Relaxed surfaces of HoNiCu4 (P-6m2)

Miller indices refer to the conventional cell with roughly a = 4.9 Å, c = 4.0 Å. A slab's termination, or an adsorbate's site, needn't be the most stable one. Unless it was free, the lattice is the bulk crystal's, which may come from another functional.

A (10-10) slab (16 Cu, 4 Ho and 4 Ni atoms), relaxed in PBEsol with the first 12 atoms held:
24
Lattice="4.0096 0 0 0 4.8826 0 0 0 30.8442" pbc="T T F"
Cu 2.005 0 11.905
Ho 0 2.441 11.898
Ni 0 0 13.308
Cu 2.005 1.215 14.009
Cu 2.005 3.668 14.009
Cu 0 2.441 14.717
Ho 0 0 16.127
Cu 2.005 2.441 16.133
Ni 0 2.441 17.536
Cu 2.005 1.226 18.238
Cu 2.005 3.656 18.238
Cu 0 0 18.946
Cu 2.005 2.441 7.643
Ho 0 0 7.788
Ni 0 2.441 9.027
Cu 2.005 1.217 9.735
Cu 2.005 3.666 9.735
Cu 0 0 10.499
Cu 2.005 0 20.355
Ho 0 2.441 20.373
Ni 0 0 21.817
Cu 2.005 1.244 22.409
Cu 2.005 3.639 22.409
Cu 0 2.441 23.043

A (11-21) slab (40 Cu, 10 Ho and 10 Ni atoms), relaxed in PBEsol:
60
Lattice="8.4569 0 0 0 9.3886 0 0 0 25.7659" pbc="T T F"
Cu 4.252 7.704 7.923
Cu 7.184 1.309 8.712
Cu 2.843 5.93 8.675
Cu 2.134 8.307 8.74
Cu 6.355 8.308 8.729
Ho 4.207 1.142 8.816
Cu 1.972 3.584 8.758
Cu 6.464 3.607 8.774
Ni 5.668 5.989 8.82
Ni 1.366 1.315 8.866
Ho 8.428 5.894 8.852
Cu 4.23 4.207 9.673
Cu 0.008 8.907 9.736
Ni 5.585 2.498 10.736
Cu 2.093 0.162 10.816
Cu 6.353 0.192 10.785
Cu 2.822 2.512 10.78
Ho 8.447 2.539 10.83
Cu 2.11 4.874 10.785
Cu 6.319 4.854 10.821
Ni 1.351 7.203 10.778
Ho 4.212 7.229 10.759
Cu 7.046 7.221 10.821
Cu 4.237 0.807 11.827
Cu 0.002 5.495 11.846
Cu 2.115 1.46 12.905
Cu 6.343 1.464 12.861
Ni 1.431 3.813 12.897
Ho 4.228 3.805 12.861
Cu 7.05 3.815 12.901
Cu 2.112 6.155 12.859
Cu 6.341 6.157 12.907
Cu 2.822 8.497 12.865
Ni 5.66 8.499 12.869
Ho 8.456 8.507 12.905
Cu 0.009 2.116 13.939
Cu 4.231 6.816 13.919
Ho 4.218 0.384 14.936
Cu 6.321 2.761 14.95
Cu 2.817 5.091 14.945
Cu 2.09 7.458 14.945
Ni 1.357 0.425 15.03
Cu 7.051 0.411 14.986
Cu 2.125 2.731 14.981
Ni 5.579 5.109 14.988
Ho 8.441 5.083 15.007
Cu 6.339 7.438 14.981
Cu 4.236 3.405 16.03
Cu 0.002 8.105 16.092
Ni 5.595 1.609 16.9
Ho 8.435 1.781 16.95
Ni 1.439 6.323 16.946
Ho 4.2 6.418 16.914
Cu 2.127 4.004 17.037
Cu 6.362 4.005 17.026
Cu 2.235 8.705 16.992
Cu 6.2 8.728 17.008
Cu 2.955 1.615 17.054
Cu 7.072 6.381 17.091
Cu 0.023 4.607 17.843

A (0001) slab (16 Cu, 4 Ho and 4 Ni atoms), relaxed in PBEsol with the first 12 atoms held:
24
Lattice="4.8826 0 0 -2.4413 4.2284 0 0 0 29.3735" pbc="T T F"
Ho 0 0 11.68
Cu 2.441 1.409 11.68
Ni 0 2.819 11.68
Cu -1.215 2.118 13.684
Cu 1.215 2.118 13.684
Cu 0 4.222 13.684
Ho 0 0 15.689
Cu 2.441 1.409 15.689
Ni 0 2.819 15.689
Cu -1.215 2.118 17.694
Cu 1.215 2.118 17.694
Cu 0 4.222 17.694
Cu 2.441 1.409 7.617
Ni 0 2.819 7.692
Ho 0 0 7.872
Cu -1.217 2.116 9.664
Cu 1.217 2.116 9.664
Cu 0 4.225 9.664
Ho 0 0 19.743
Cu 2.441 1.409 19.684
Ni 0 2.819 19.703
Cu 2.441 0 21.645
Cu -1.221 2.114 21.645
Cu 1.221 2.114 21.645

A (11-20) slab (20 Cu, 5 Ho and 5 Ni atoms), relaxed in PBEsol:
30
Lattice="4.0096 0 0 0 8.4569 0 0 0 27.535" pbc="T T F"
Cu 2.005 6.476 7.779
Cu 0 2.925 8.937
Cu 2.005 4.254 8.923
Ni 0 5.63 8.918
Ho 0 8.389 8.975
Cu 2.005 2.069 10.002
Cu 2.005 6.34 10.118
Ni 0 1.378 11.273
Ho 0 4.196 11.342
Cu 2.005 8.453 11.308
Cu 0 7.019 11.353
Cu 2.005 2.103 12.509
Cu 2.005 6.326 12.557
Ho 0 0.001 13.768
Cu 0 2.794 13.768
Cu 2.005 4.218 13.768
Ni 0 5.637 13.768
Cu 2.005 2.103 15.026
Cu 2.005 6.326 14.978
Ho 0 4.196 16.193
Cu 0 7.019 16.182
Cu 2.005 8.453 16.227
Ni 0 1.378 16.262
Cu 2.005 6.34 17.417
Cu 2.005 2.069 17.533
Cu 0 2.925 18.598
Cu 2.005 4.254 18.612
Ni 0 5.63 18.617
Ho 0 8.389 18.56
Cu 2.005 6.476 19.756

A (30-31) slab (32 Cu, 8 Ho and 8 Ni atoms), relaxed in PBEsol with the first 17 atoms held:
48
Lattice="4.8826 0 0 2.4413 12.7502 0 0 0 25.9777" pbc="T T F"
Cu 4.883 2.848 11.659
Cu 1.226 4.974 11.656
Cu 3.656 4.974 11.656
Ni 2.441 7.098 11.659
Ho 4.883 11.348 11.659
Cu 4.883 0.487 12.33
Ho 2.441 2.38 12.989
Cu 4.883 6.63 12.989
Cu 3.656 8.757 12.986
Cu 6.109 8.757 12.986
Ni 2.441 10.881 12.989
Cu 4.883 4.269 13.66
Ni 4.883 1.913 14.319
Ho 2.441 6.163 14.319
Cu 4.883 10.413 14.319
Cu 3.656 12.539 14.315
Cu 6.109 12.539 14.315
Ho 4.882 0.089 7.905
Cu 2.441 1.895 8.329
Cu 3.685 10.192 9.013
Cu 6.082 10.192 9.012
Ni 4.882 12.285 9.024
Ho 4.883 3.803 9.116
Cu 2.443 8.028 9.062
Cu 2.441 5.698 9.643
Cu 1.217 1.225 10.305
Cu 3.664 1.224 10.306
Ni 2.441 3.345 10.29
Ho 4.885 7.635 10.395
Cu 2.441 11.822 10.368
Cu 2.442 9.469 10.997
Cu 4.884 8.056 14.994
Cu 2.441 1.44 15.64
Cu 1.218 3.577 15.641
Cu 3.663 3.576 15.64
Ni 4.881 5.685 15.692
Ho 2.442 9.938 15.682
Cu 4.882 11.793 16.27
Cu 2.443 5.251 16.924
Cu 3.634 7.369 16.929
Cu 6.133 7.367 16.928
Ho 4.881 0.948 16.98
Ni 4.884 9.45 17.056
Cu 2.44 2.825 17.605
Ni 2.439 0.537 18.073
Cu 2.44 9.073 18.2
Cu 3.627 11.194 18.209
Cu 6.137 11.196 18.21
